Relaxed structures: P6/mmm YGa2(10-11) on P41212 MgAs4(100)

8 cells of YGa2(10-11) on 2 of MgAs4(100), with [10-1-2] along [010]; the film is strained by −1.2% and −4.9% in the plane and +2.8% along its normal. The learned potential PET-MAD placed the film on the substrate, for up to three pairs of terminations. DFT then relaxed up to 6 Å on each side of the interface, with the rest of the substrate held and the rest of the film rigid, and the same atoms of each slab alone.

The interface (144 As, 80 Ga, 36 Mg and 40 Y atoms), relaxed in r2SCAN+rVV10:
300
Lattice="10.801 0 0 0 15.8457 0 0 0 51.2" pbc="T T F"
As 3.163 13.802 6.73
As 8.564 13.802 6.73
Mg 1.707 11.593 6.934
Mg 7.108 11.593 6.934
As 2.862 9.39 7.45
As 8.262 9.39 7.45
As 4.816 12.487 7.933
As 10.216 12.487 7.933
As 0.354 0.22 7.973
As 5.755 0.22 7.973
As 2.418 14.98 8.736
As 7.819 14.98 8.736
Mg 1.173 8.073 8.994
Mg 6.573 8.073 8.994
As 5.264 2.165 9.101
As 10.665 2.165 9.101
As 3.48 10.894 9.275
As 8.881 10.894 9.275
As 4.889 5.956 9.414
As 10.289 5.956 9.414
As 0.485 13.808 9.714
As 5.886 13.808 9.714
As 1.848 3.292 9.957
As 7.248 3.292 9.957
As 0.074 10.016 10.351
As 5.475 10.016 10.351
As 3.167 7.163 10.623
As 8.568 7.163 10.623
Mg 4.325 0.043 10.706
Mg 9.725 0.043 10.706
As 0.377 4.742 11.318
As 5.778 4.742 11.318
Mg 1.678 11.896 11.342
Mg 7.079 11.896 11.342
As 2.805 1.98 11.759
As 8.206 1.98 11.759
As 4.465 8.673 12.068
As 9.866 8.673 12.068
As 3.265 13.885 12.212
As 8.665 13.885 12.212
As 2.162 5.942 12.455
As 7.563 5.942 12.455
As 0.946 0.746 12.692
As 6.346 0.746 12.692
As 2.577 9.904 12.87
As 7.977 9.904 12.87
As 5.04 12.63 13.278
As 10.44 12.63 13.278
Mg 3.766 3.961 13.398
Mg 9.167 3.961 13.398
Mg 1.066 7.923 13.966
Mg 6.467 7.923 13.966
As 2.34 15.1 14.086
As 7.74 15.1 14.086
As 5.277 1.98 14.494
As 10.677 1.98 14.494
As 3.646 11.138 14.671
As 9.047 11.138 14.671
As 4.862 5.942 14.908
As 10.263 5.942 14.908
As 0.538 13.865 15.156
As 5.939 13.865 15.156
As 1.754 3.215 15.392
As 7.155 3.215 15.392
As 0.124 9.903 15.57
As 5.524 9.903 15.57
As 3.061 7.177 15.978
As 8.461 7.177 15.978
Mg 4.334 0 16.098
Mg 9.735 0 16.098
Mg 1.634 11.884 16.666
Mg 7.035 11.884 16.666
As 0.361 4.708 16.786
As 5.761 4.708 16.786
As 2.824 1.981 17.194
As 8.224 1.981 17.194
As 4.455 8.669 17.372
As 9.855 8.669 17.372
As 3.238 13.865 17.608
As 8.639 13.865 17.608
As 2.162 5.942 17.856
As 7.563 5.942 17.856
As 0.946 0.746 18.093
As 6.346 0.746 18.093
As 2.577 9.904 18.27
As 7.977 9.904 18.27
As 5.04 12.63 18.678
As 10.44 12.63 18.678
Mg 3.766 3.961 18.798
Mg 9.167 3.961 18.798
Mg 1.066 7.923 19.366
Mg 6.467 7.923 19.366
As 2.34 15.1 19.487
As 7.74 15.1 19.487
As 5.277 1.98 19.894
As 10.677 1.98 19.894
As 3.646 11.138 20.072
As 9.047 11.138 20.072
As 4.862 5.942 20.309
As 10.263 5.942 20.309
As 0.538 13.865 20.556
As 5.939 13.865 20.556
As 1.754 3.215 20.793
As 7.155 3.215 20.793
As 0.124 9.903 20.971
As 5.524 9.903 20.971
As 3.061 7.177 21.378
As 8.461 7.177 21.378
Mg 4.334 0 21.499
Mg 9.735 0 21.499
Mg 1.634 11.884 22.066
Mg 7.035 11.884 22.066
As 0.361 4.708 22.187
As 5.761 4.708 22.187
As 2.824 1.981 22.594
As 8.224 1.981 22.594
As 4.455 8.669 22.772
As 9.855 8.669 22.772
As 3.238 13.865 23.009
As 8.639 13.865 23.009
As 2.162 5.942 23.256
As 7.563 5.942 23.256
As 0.946 0.746 23.493
As 6.346 0.746 23.493
As 2.577 9.904 23.671
As 7.977 9.904 23.671
As 5.04 12.63 24.078
As 10.44 12.63 24.078
Mg 3.766 3.961 24.199
Mg 9.167 3.961 24.199
Mg 1.066 7.923 24.767
Mg 6.467 7.923 24.767
As 2.34 15.1 24.887
As 7.74 15.1 24.887
As 5.277 1.98 25.295
As 10.677 1.98 25.295
As 3.646 11.138 25.472
As 9.047 11.138 25.472
As 10.212 5.93 25.796
As 4.776 6.029 25.793
As 0.539 13.856 25.941
As 6.025 13.79 25.966
As 1.738 3.296 26.078
As 7.099 3.395 26.1
As 0.07 9.848 26.386
As 5.42 9.841 26.491
Mg 9.695 15.812 26.737
Mg 4.433 15.773 26.765
As 8.43 7.213 26.875
As 2.956 7.263 26.89
Mg 1.611 11.773 27.424
Mg 7.059 11.712 27.504
As 0.439 4.74 27.648
As 5.72 4.792 27.633
As 2.92 1.946 27.688
As 8.312 2.134 27.783
As 3.382 13.662 28.166
As 1.011 0.689 28.328
As 9.954 8.55 28.253
As 4.265 8.721 28.386
As 8.4 14.211 28.435
As 2.113 6.057 28.802
As 7.438 6.109 28.829
As 6.515 1.014 28.939
As 10.221 12.776 29.08
Mg 3.588 3.9 29.323
Mg 9.13 4.162 29.338
As 8.062 9.719 29.288
As 2.247 9.851 29.32
As 4.96 12.299 29.433
As 2.315 15.146 29.747
As 8.356 0.057 30.257
Mg 10.545 1.507 30.428
As 5.619 2.651 30.577
As 9.131 11.336 30.693
Mg 4.612 15.735 30.808
As 6.324 13.648 30.902
As 0.501 14.031 30.85
As 3.365 11.267 30.976
As 1.586 3.449 31.112
Y 7.369 7.732 31.528
Ga 10.106 3.752 31.998
Ga 10.535 7.562 32.072
Ga 5.145 9.64 32.112
Ga 5.428 5.731 32.591
Y 1.883 9.447 32.736
Ga 10.577 11.403 32.661
Ga 10.581 15.465 32.706
Ga 5.182 1.653 32.816
Y 7.29 3.592 32.847
Y 7.298 11.589 32.915
Ga 5.013 13.497 32.906
Y 1.783 5.597 32.968
Y 7.325 15.416 33.033
Y 1.957 13.353 33.118
Y 1.841 1.666 33.227
Ga 4.14 7.645 33.186
Ga 9.575 5.734 33.359
Ga 9.479 9.326 33.375
Ga 9.653 1.721 33.45
Ga 4.234 3.763 33.509
Ga 9.621 13.462 33.626
Ga 4.074 15.535 33.565
Ga 4.413 11.369 33.744
Ga 7.708 5.702 34.908
Ga 2.608 7.576 35.134
Ga 7.948 1.659 35.182
Ga 7.943 9.468 35.193
Ga 2.594 3.648 35.283
Ga 2.57 11.43 35.271
Ga 7.951 13.494 35.315
Ga 2.6 15.484 35.423
Y 10.269 3.649 35.697
Y 10.28 11.444 35.72
Y 4.892 1.647 35.821
Y 4.839 5.627 35.846
Y 10.265 7.532 35.76
Y 4.887 9.455 35.816
Y 10.307 15.487 35.771
Y 4.893 13.525 35.859
Ga 1.846 1.664 36.347
Ga 7.275 3.686 36.259
Ga 1.823 5.635 36.281
Ga 1.846 9.473 36.328
Ga 7.249 11.466 36.301
Ga 1.831 13.445 36.305
Ga 7.285 15.526 36.336
Ga 7.328 7.526 36.411
Ga 0.157 1.616 37.999
Ga 5.558 3.597 37.999
Ga 0.157 5.577 37.999
Ga 5.558 7.558 37.999
Ga 0.157 9.539 37.999
Ga 5.558 11.519 37.999
Ga 0.157 13.5 37.999
Ga 5.558 15.481 37.999
Y 7.947 1.615 38.563
Y 2.547 3.595 38.563
Y 7.947 5.576 38.563
Y 2.547 7.557 38.563
Y 7.947 9.537 38.563
Y 2.547 11.518 38.563
Y 7.947 13.499 38.563
Y 2.547 15.48 38.563
Ga 4.936 1.616 39.132
Ga 10.336 3.597 39.132
Ga 4.936 5.577 39.132
Ga 10.336 7.558 39.132
Ga 4.936 9.539 39.132
Ga 10.336 11.519 39.132
Ga 4.936 13.5 39.132
Ga 10.336 15.481 39.132
Ga 3.213 1.614 40.781
Ga 8.614 3.594 40.781
Ga 3.213 5.575 40.781
Ga 8.614 7.556 40.781
Ga 3.213 9.537 40.781
Ga 8.614 11.517 40.781
Ga 3.213 13.498 40.781
Ga 8.614 15.479 40.781
Y 0.222 1.613 41.3
Y 5.622 3.593 41.3
Y 0.222 5.574 41.3
Y 5.622 7.555 41.3
Y 0.222 9.535 41.3
Y 5.622 11.516 41.3
Y 0.222 13.497 41.3
Y 5.622 15.478 41.3
Ga 7.951 1.614 41.911
Ga 2.55 3.594 41.911
Ga 7.951 5.575 41.911
Ga 2.55 7.556 41.911
Ga 7.951 9.536 41.911
Ga 2.55 11.517 41.911
Ga 7.951 13.498 41.911
Ga 2.55 15.479 41.911
Ga 6.244 1.61 43.669
Ga 0.843 3.591 43.669
Ga 6.244 5.572 43.669
Ga 0.843 7.553 43.669
Ga 6.244 9.533 43.669
Ga 0.843 11.514 43.669
Ga 6.244 13.495 43.669
Ga 0.843 15.475 43.669
Y 3.157 1.613 44.073
Y 8.557 3.593 44.073
Y 3.157 5.574 44.073
Y 8.557 7.555 44.073
Y 3.157 9.535 44.073
Y 8.557 11.516 44.073
Y 3.157 13.497 44.073
Y 8.557 15.477 44.073
Ga 10.599 1.611 44.555
Ga 5.198 3.591 44.555
Ga 10.599 5.572 44.555
Ga 5.198 7.553 44.555
Ga 10.599 9.533 44.555
Ga 5.198 11.514 44.555
Ga 10.599 13.495 44.555
Ga 5.198 15.475 44.555

The strained slab of P6/mmm YGa2(10-11) alone (80 Ga and 40 Y atoms), relaxed in r2SCAN+rVV10:
120
Lattice="10.801 0 0 0 15.8457 0 0 0 25.6" pbc="T T F"
Ga 5.284 1.665 6.801
Ga 10.684 3.646 6.8
Ga 5.283 5.627 6.801
Ga 10.682 7.608 6.799
Ga 5.283 9.588 6.799
Ga 10.684 11.569 6.8
Ga 5.282 13.549 6.8
Ga 10.685 15.53 6.801
Y 1.925 1.666 7.298
Y 7.325 3.646 7.299
Y 1.924 5.628 7.299
Y 7.325 7.608 7.299
Y 1.924 9.587 7.299
Y 7.325 11.568 7.3
Y 1.925 13.549 7.299
Y 7.325 15.53 7.299
Ga 9.635 1.665 7.67
Ga 4.233 3.646 7.668
Ga 9.634 5.627 7.67
Ga 4.234 7.608 7.671
Ga 9.636 9.588 7.672
Ga 4.235 11.568 7.671
Ga 9.634 13.549 7.669
Ga 4.235 15.53 7.671
Ga 7.984 1.665 9.474
Ga 2.585 3.646 9.475
Ga 7.984 5.627 9.474
Ga 2.585 7.608 9.476
Ga 7.985 9.588 9.475
Ga 2.583 11.569 9.474
Ga 7.985 13.55 9.475
Ga 2.582 15.53 9.472
Y 4.919 1.666 10.026
Y 10.32 3.646 10.026
Y 4.919 5.627 10.026
Y 10.32 7.608 10.026
Y 4.919 9.589 10.026
Y 10.32 11.569 10.026
Y 4.919 13.55 10.026
Y 10.319 15.531 10.026
Ga 1.921 1.665 10.593
Ga 7.321 3.646 10.592
Ga 1.92 5.627 10.592
Ga 7.321 7.607 10.592
Ga 1.92 9.588 10.592
Ga 7.321 11.569 10.592
Ga 1.922 13.55 10.594
Ga 7.321 15.53 10.593
Ga 0.193 1.666 12.239
Ga 5.593 3.647 12.239
Ga 0.193 5.628 12.239
Ga 5.593 7.608 12.239
Ga 0.193 9.589 12.239
Ga 5.593 11.57 12.239
Ga 0.193 13.551 12.239
Ga 5.593 15.531 12.239
Y 7.983 1.665 12.803
Y 2.583 3.646 12.803
Y 7.983 5.626 12.803
Y 2.583 7.607 12.803
Y 7.983 9.588 12.803
Y 2.583 11.569 12.803
Y 7.983 13.549 12.803
Y 2.583 15.53 12.803
Ga 4.971 1.666 13.371
Ga 10.372 3.647 13.371
Ga 4.971 5.628 13.371
Ga 10.372 7.608 13.371
Ga 4.971 9.589 13.371
Ga 10.372 11.57 13.371
Ga 4.971 13.55 13.371
Ga 10.372 15.531 13.371
Ga 3.248 1.664 15.02
Ga 8.649 3.645 15.02
Ga 3.248 5.625 15.02
Ga 8.649 7.606 15.02
Ga 3.248 9.587 15.02
Ga 8.649 11.568 15.02
Ga 3.248 13.548 15.02
Ga 8.649 15.529 15.02
Y 0.257 1.663 15.539
Y 5.658 3.644 15.539
Y 0.257 5.624 15.539
Y 5.658 7.605 15.539
Y 0.257 9.586 15.539
Y 5.658 11.566 15.539
Y 0.257 13.547 15.539
Y 5.658 15.528 15.539
Ga 7.986 1.664 16.15
Ga 2.586 3.645 16.15
Ga 7.986 5.625 16.15
Ga 2.586 7.606 16.15
Ga 7.986 9.587 16.15
Ga 2.586 11.568 16.15
Ga 7.986 13.548 16.15
Ga 2.586 15.529 16.15
Ga 6.279 1.661 17.908
Ga 0.879 3.642 17.908
Ga 6.279 5.622 17.908
Ga 0.879 7.603 17.908
Ga 6.279 9.584 17.908
Ga 0.879 11.564 17.908
Ga 6.279 13.545 17.908
Ga 0.879 15.526 17.908
Y 3.192 1.663 18.312
Y 8.593 3.644 18.312
Y 3.192 5.624 18.312
Y 8.593 7.605 18.312
Y 3.192 9.586 18.312
Y 8.593 11.566 18.312
Y 3.192 13.547 18.312
Y 8.593 15.528 18.312
Ga 10.634 1.661 18.794
Ga 5.234 3.642 18.794
Ga 10.634 5.622 18.794
Ga 5.234 7.603 18.794
Ga 10.634 9.584 18.794
Ga 5.234 11.564 18.794
Ga 10.634 13.545 18.794
Ga 5.234 15.526 18.794

The interface (144 As, 80 Ga, 36 Mg and 40 Y atoms), relaxed in r2SCAN+rVV10:
300
Lattice="10.801 0 0 0 15.8457 0 0 0 51.84" pbc="T T F"
As 2.732 2.511 6.597
As 8.133 2.511 6.597
Mg 4.222 0.405 6.675
Mg 9.622 0.405 6.675
As 3.221 13.855 7.085
As 8.621 13.855 7.085
As 1.204 1.001 7.635
As 6.605 1.001 7.635
As 4.999 12.583 8.165
As 10.4 12.583 8.165
Mg 3.665 3.809 8.7
Mg 9.066 3.809 8.7
As 2.402 15.122 8.989
As 7.803 15.122 8.989
As 5.34 1.953 9.475
As 10.741 1.953 9.475
As 3.64 11.221 9.65
As 9.041 11.221 9.65
As 4.871 5.984 9.766
As 10.271 5.984 9.766
As 0.599 13.863 9.988
As 5.999 13.863 9.988
As 1.708 3.222 10.435
As 7.108 3.222 10.435
As 0.035 9.971 10.432
As 5.436 9.971 10.432
As 3.026 7.196 10.812
As 8.427 7.196 10.812
Mg 4.367 15.784 10.963
Mg 9.768 15.784 10.963
Mg 1.687 11.908 11.512
Mg 7.087 11.908 11.512
As 0.295 4.761 11.692
As 5.695 4.761 11.692
As 2.847 1.95 12.132
As 8.248 1.95 12.132
As 4.453 8.678 12.219
As 9.853 8.678 12.219
As 3.256 13.863 12.494
As 8.657 13.863 12.494
As 2.162 5.942 12.726
As 7.563 5.942 12.726
As 0.946 0.746 12.962
As 6.346 0.746 12.962
As 2.577 9.904 13.14
As 7.977 9.904 13.14
As 5.04 12.63 13.548
As 10.44 12.63 13.548
Mg 3.766 3.961 13.668
Mg 9.167 3.961 13.668
Mg 1.066 7.923 14.236
Mg 6.467 7.923 14.236
As 2.34 15.1 14.356
As 7.74 15.1 14.356
As 5.277 1.98 14.764
As 10.677 1.98 14.764
As 3.646 11.138 14.942
As 9.047 11.138 14.942
As 4.862 5.942 15.178
As 10.263 5.942 15.178
As 0.538 13.865 15.426
As 5.939 13.865 15.426
As 1.754 3.215 15.663
As 7.155 3.215 15.663
As 0.124 9.903 15.84
As 5.524 9.903 15.84
As 3.061 7.177 16.248
As 8.461 7.177 16.248
Mg 4.334 0 16.368
Mg 9.735 0 16.368
Mg 1.634 11.884 16.936
Mg 7.035 11.884 16.936
As 0.361 4.708 17.056
As 5.761 4.708 17.056
As 2.824 1.981 17.464
As 8.224 1.981 17.464
As 4.455 8.669 17.642
As 9.855 8.669 17.642
As 3.238 13.865 17.879
As 8.639 13.865 17.879
As 2.162 5.942 18.126
As 7.563 5.942 18.126
As 0.946 0.746 18.363
As 6.346 0.746 18.363
As 2.577 9.904 18.541
As 7.977 9.904 18.541
As 5.04 12.63 18.948
As 10.44 12.63 18.948
Mg 3.766 3.961 19.069
Mg 9.167 3.961 19.069
Mg 1.066 7.923 19.636
Mg 6.467 7.923 19.636
As 2.34 15.1 19.757
As 7.74 15.1 19.757
As 5.277 1.98 20.164
As 10.677 1.98 20.164
As 3.646 11.138 20.342
As 9.047 11.138 20.342
As 4.862 5.942 20.579
As 10.263 5.942 20.579
As 0.538 13.865 20.826
As 5.939 13.865 20.826
As 1.754 3.215 21.063
As 7.155 3.215 21.063
As 0.124 9.903 21.241
As 5.524 9.903 21.241
As 3.061 7.177 21.648
As 8.461 7.177 21.648
Mg 4.334 0 21.769
Mg 9.735 0 21.769
Mg 1.634 11.884 22.337
Mg 7.035 11.884 22.337
As 0.361 4.708 22.457
As 5.761 4.708 22.457
As 2.824 1.981 22.865
As 8.224 1.981 22.865
As 4.455 8.669 23.042
As 9.855 8.669 23.042
As 3.238 13.865 23.279
As 8.639 13.865 23.279
As 2.162 5.942 23.526
As 7.563 5.942 23.526
As 0.946 0.746 23.763
As 6.346 0.746 23.763
As 2.577 9.904 23.941
As 7.977 9.904 23.941
As 5.04 12.63 24.349
As 10.44 12.63 24.349
Mg 3.766 3.961 24.469
Mg 9.167 3.961 24.469
Mg 1.066 7.923 25.037
Mg 6.467 7.923 25.037
As 2.34 15.1 25.157
As 7.74 15.1 25.157
As 5.277 1.98 25.565
As 10.677 1.98 25.565
As 3.646 11.138 25.742
As 9.047 11.138 25.742
As 4.929 5.896 26.045
As 10.347 5.895 25.99
As 0.496 13.915 26.216
As 5.945 13.872 26.211
As 1.766 3.202 26.463
As 7.162 3.137 26.587
As 0.123 9.899 26.634
As 5.495 9.872 26.65
As 8.455 7.045 26.981
As 3.03 7.033 27.054
Mg 9.672 0.088 27.185
Mg 4.537 0.084 27.321
Mg 7.041 11.886 27.613
Mg 1.649 11.961 27.629
As 0.36 4.619 27.906
As 5.786 4.645 27.961
As 9.824 8.567 28.325
As 2.795 2.051 28.37
As 4.387 8.587 28.382
As 8.141 1.986 28.513
As 3.232 13.979 28.628
As 8.438 14.001 28.592
As 7.798 5.724 28.894
As 2.323 5.694 28.957
As 0.934 0.857 29.11
As 8.007 9.921 29.232
As 2.581 9.982 29.289
As 10.3 12.759 29.414
As 5.078 12.685 29.467
As 6.295 0.944 29.648
Mg 6.534 7.692 30.011
Mg 1.119 7.766 29.96
As 2.277 15.243 30.515
As 7.718 15.083 30.686
As 9.169 11.212 30.94
As 3.994 11.033 30.96
Mg 6.515 10.553 31.499
Mg 1.083 10.907 31.496
As 0.638 13.664 31.453
As 5.696 13.922 31.568
As 5.378 6.443 32.042
As 10.675 8.287 32.158
Y 3.942 0.506 32.948
Ga 7.019 4.595 32.894
Ga 1.519 6.529 33.113
Ga 1.776 2.552 33.227
Ga 6.981 8.441 33.215
Ga 7.074 0.649 33.259
Ga 7.062 12.538 33.374
Y 9.277 14.523 33.419
Y 3.875 12.478 33.508
Y 3.731 4.648 33.669
Y 3.803 8.347 33.683
Y 9.114 2.628 33.777
Y 9.16 6.519 33.808
Y 9.185 10.4 33.783
Ga 1.924 14.508 33.778
Ga 1.981 10.486 33.958
Ga 0.596 0.65 34.094
Ga 6.002 2.665 34.076
Ga 0.621 4.517 34.128
Ga 6.085 10.46 34.317
Ga 0.633 12.443 34.252
Ga 6.246 6.456 34.481
Ga 0.83 8.457 34.522
Ga 6.214 14.551 34.462
Ga 4.253 2.515 35.783
Ga 4.153 10.527 35.836
Ga 4.146 14.527 35.754
Ga 9.826 0.599 35.971
Ga 9.865 4.532 36.028
Ga 4.312 6.509 35.969
Ga 9.8 12.483 36.033
Ga 9.752 8.489 36.051
Y 6.658 0.689 36.509
Y 1.29 2.576 36.549
Y 6.679 4.478 36.529
Y 6.689 8.544 36.514
Y 6.642 12.451 36.505
Y 1.311 6.461 36.573
Y 1.19 14.463 36.642
Y 1.202 10.482 36.74
Ga 9.059 2.563 37.049
Ga 8.975 14.479 36.991
Ga 3.745 0.6 37.135
Ga 3.707 4.492 37.066
Ga 9.032 6.49 37.056
Ga 3.717 8.526 37.096
Ga 9.041 10.5 37.069
Ga 3.739 12.53 37.1
Ga 1.965 0.586 38.744
Ga 7.366 2.567 38.744
Ga 1.965 4.548 38.744
Ga 7.366 6.528 38.744
Ga 1.965 8.509 38.744
Ga 7.366 10.49 38.744
Ga 1.965 12.47 38.744
Ga 7.366 14.451 38.744
Y 9.756 0.585 39.308
Y 4.355 2.566 39.308
Y 9.756 4.546 39.308
Y 4.355 6.527 39.308
Y 9.756 8.508 39.308
Y 4.355 10.488 39.308
Y 9.756 12.469 39.308
Y 4.355 14.45 39.308
Ga 6.744 0.586 39.876
Ga 1.344 2.567 39.876
Ga 6.744 4.547 39.876
Ga 1.344 6.528 39.876
Ga 6.744 8.509 39.876
Ga 1.344 10.489 39.876
Ga 6.744 12.47 39.876
Ga 1.344 14.451 39.876
Ga 5.021 0.584 41.525
Ga 10.422 2.565 41.525
Ga 5.021 4.545 41.525
Ga 10.422 6.526 41.525
Ga 5.021 8.507 41.525
Ga 10.422 10.487 41.525
Ga 5.021 12.468 41.525
Ga 10.422 14.449 41.525
Y 2.03 0.583 42.044
Y 7.431 2.564 42.044
Y 2.03 4.544 42.044
Y 7.431 6.525 42.044
Y 2.03 8.506 42.044
Y 7.431 10.486 42.044
Y 2.03 12.467 42.044
Y 7.431 14.448 42.044
Ga 9.759 0.584 42.655
Ga 4.359 2.565 42.655
Ga 9.759 4.545 42.655
Ga 4.359 6.526 42.655
Ga 9.759 8.507 42.655
Ga 4.359 10.487 42.655
Ga 9.759 12.468 42.655
Ga 4.359 14.449 42.655
Ga 8.052 0.581 44.413
Ga 2.652 2.561 44.413
Ga 8.052 4.542 44.413
Ga 2.652 6.523 44.413
Ga 8.052 8.504 44.413
Ga 2.652 10.484 44.413
Ga 8.052 12.465 44.413
Ga 2.652 14.446 44.413
Y 4.965 0.583 44.818
Y 10.366 2.563 44.818
Y 4.965 4.544 44.818
Y 10.366 6.525 44.818
Y 4.965 8.505 44.818
Y 10.366 10.486 44.818
Y 4.965 12.467 44.818
Y 10.366 14.448 44.818
Ga 1.606 0.581 45.299
Ga 7.006 2.561 45.299
Ga 1.606 4.542 45.299
Ga 7.006 6.523 45.299
Ga 1.606 8.504 45.299
Ga 7.006 10.484 45.299
Ga 1.606 12.465 45.299
Ga 7.006 14.446 45.299
